Relaxed crystal structures

CrPt5Ge6 (P21/m), relaxed in r2SCAN:
{"group": "P2_1/m", "cell": {"a": 5.668, "b": 11.077, "c": 6.219, "beta": 90.13}, "sites": [["Cr", "2e", 0.0044, 0.25, 0.1875], ["Pt", "4f", -0.0006, 0.5789, 0.1924], ["Pt", "2e", 0.4954, 0.25, 0.2915], ["Pt", "4f", 0.5026, 0.587, 0.3104], ["Ge", "2e", 0.1743, 0.25, 0.5781], ["Ge", "4f", 0.1867, 0.5883, 0.5851], ["Ge", "2e", 0.694, 0.25, 0.9087], ["Ge", "4f", 0.6811, 0.5788, 0.9181]]}

W3CrFe6Ge2 (P3m1), relaxed in r2SCAN:
{"group": "P3m1", "cell": {"a": 4.757, "c": 7.892}, "sites": [["Cr", "1b", "1/3", "2/3", 0.06], ["W", "1b", "1/3", "2/3", 0.4268], ["W", "1c", "2/3", "1/3", 0.5573], ["W", "1c", "2/3", "1/3", 0.9276], ["Ge", "1a", 0, 0, -0.002], ["Ge", "1a", 0, 0, 0.4964], ["Fe", "3d", 0.8282, 0.1718, 0.2439], ["Fe", "3d", 0.1717, 0.8283, 0.7465]]}

Nb3CrFe3Co3Ge2 (P3m1), relaxed in r2SCAN:
{"group": "P3m1", "cell": {"a": 4.855, "c": 7.949}, "sites": [["Cr", "1b", "1/3", "2/3", 0.06], ["Nb", "1b", "1/3", "2/3", 0.4377], ["Nb", "1c", "2/3", "1/3", 0.5795], ["Nb", "1c", "2/3", "1/3", 0.9572], ["Ge", "1a", 0, 0, 0.0035], ["Ge", "1a", 0, 0, 0.5086], ["Fe", "3d", 0.8283, 0.1717, 0.2553], ["Co", "3d", 0.173, 0.827, 0.7581]]}

Mo3CrFe6Ge2 (P3m1), relaxed in r2SCAN:
{"group": "P3m1", "cell": {"a": 4.76, "c": 7.936}, "sites": [["Cr", "1b", "1/3", "2/3", 0.06], ["Mo", "1b", "1/3", "2/3", 0.4273], ["Mo", "1c", "2/3", "1/3", 0.5564], ["Mo", "1c", "2/3", "1/3", 0.9289], ["Ge", "1a", 0, 0, -0.002], ["Ge", "1a", 0, 0, 0.4966], ["Fe", "3d", 0.8285, 0.1715, 0.2439], ["Fe", "3d", 0.1716, 0.8284, 0.7465]]}
